Relaxed crystal structures

KNiSbO4 (Cm), relaxed in r2SCAN:
{"group": "Cm", "cell": {"a": 12.412, "b": 3.111, "c": 5.227, "beta": 93.09}, "sites": [["K", "2a", 0, 0, 0], ["Ni", "2a", 0.2514, 0, 0.0844], ["Sb", "2a", 0.7482, 0, 0.5805], ["O", "2a", 0.1625, 0, 0.4163], ["O", "2a", 0.336, 0, 0.7496], ["O", "2a", 0.6691, 0, 0.8922], ["O", "2a", 0.8293, 0, 0.2738]]}

K3Ni2O4 (Cmcm), relaxed in r2SCAN:
{"group": "Cmcm", "cell": {"a": 6.034, "b": 8.984, "c": 10.542}, "sites": [["Ni", "4a", 0, 0, 0], ["Ni", "4c", 0, -0.0646, 0.25], ["O", "16h", 0.2011, -0.0623, 0.1189], ["K", "4c", 0, 0.2916, 0.25], ["K", "8f", 0, 0.3481, 0.9302]]}

K2NiO2 (Ibam), relaxed in r2SCAN:
{"group": "Ibam", "cell": {"a": 5.742, "b": 10.234, "c": 5.686}, "sites": [["Ni", "4a", 0, 0, 0.25], ["O", "8j", 0.1741, 0.0899, 0], ["K", "8j", 0.1329, 0.346, 0]]}

K4Ni3O6 (C2/m), relaxed in r2SCAN:
{"group": "C2/m", "cell": {"a": 8.92, "b": 6.063, "c": 7.813, "beta": 89.14}, "sites": [["Ni", "2a", 0, 0, 0], ["Ni", "4i", 0.9648, 0, 0.3313], ["O", "8j", 0.9364, 0.1999, 0.1601], ["O", "4h", 0, 0.1978, 0.5], ["K", "4i", 0.6536, 0, 0.1036], ["K", "4i", 0.6798, 0, 0.627]]}

KNiO2 (C2/c), relaxed in r2SCAN:
{"group": "C2/c", "cell": {"a": 6.622, "b": 8.601, "c": 5.291, "beta": 109.3}, "sites": [["K", "4e", 0, 0.3507, 0.25], ["Ni", "4a", 0, 0, 0], ["O", "8f", 0.1917, 0.0307, 0.3214]]}

K3Ni2O4(O2) (P1), relaxed in r2SCAN:
{"group": "P1", "cell": {"a": 6.901, "b": 7.271, "c": 8.552, "alpha": 76.84, "beta": 73.22, "gamma": 89.72}, "sites": [["K", "1a", 0, 0, 0], ["K", "1a", 0.0239, 0.3356, 0.3361], ["K", "1a", 0.1535, 0.4969, 0.8724], ["K", "1a", 0.4633, 0.4617, 0.5091], ["K", "1a", 0.5445, 0.712, 0.0151], ["K", "1a", 0.5985, 0.9532, 0.4493], ["Ni", "1a", 0.0535, 0.7284, 0.4447], ["Ni", "1a", 0.305, 0.0048, 0.2205], ["Ni", "1a", 0.5595, 0.256, 0.9718], ["Ni", "1a", 0.8077, 0.4766, 0.6952], ["O", "1a", 0.0384, 0.9662, 0.3179], ["O", "1a", 0.0702, 0.4985, 0.5829], ["O", "1a", 0.2954, 0.238, 0.0852], ["O", "1a", 0.3189, 0.7694, 0.3479], ["O", "1a", 0.3307, 0.072, 0.7094], ["O", "1a", 0.3342, 0.8875, 0.775], ["O", "1a", 0.5479, 0.4647, 0.809], ["O", "1a", 0.57, 0.0374, 0.1233], ["O", "1a", 0.7265, 0.4712, 0.2083], ["O", "1a", 0.7902, 0.6644, 0.52], ["O", "1a", 0.8231, 0.287, 0.8699], ["O", "1a", 0.8768, 0.6016, 0.1204]]}

K3NiO2(O2)2 (P-1), relaxed in r2SCAN:
{"group": "P-1", "cell": {"a": 9.83, "b": 7.951, "c": 5.307, "alpha": 73.83, "beta": 89.14, "gamma": 61.65}, "sites": [["Ni", "1a", 0, 0, 0], ["Ni", "1b", 0, 0, 0.5], ["O", "2i", 0.136, -0.0402, 0.2565], ["O", "2i", 0.8633, 0.0472, 0.2436], ["K", "2i", 0.6975, 0.4026, 0.3699], ["K", "2i", 0.1765, 0.2705, 0.3432], ["K", "2i", 0.602, 0.1547, 0.973], ["O", "2i", 0.1376, 0.3993, 0.7968], ["O", "2i", 0.2827, 0.2466, 0.8619], ["O", "2i", 0.4031, 0.4577, 0.205], ["O", "2i", 0.4712, 0.2871, 0.4098]]}

K3NiO2(O2)2 (C2/c), relaxed in r2SCAN:
{"group": "C2/c", "cell": {"a": 16.45, "b": 8.989, "c": 5.27, "beta": 106.08}, "sites": [["Ni", "4a", 0, 0, 0], ["O", "8f", 0.0761, 0.0258, 0.3233], ["K", "4e", 0, 0.3608, 0.25], ["K", "8f", 0.1749, 0.1816, 0.7024], ["O", "8f", 0.3452, 0.1741, 0.865], ["O", "8f", 0.4021, 0.1198, 0.0762]]}
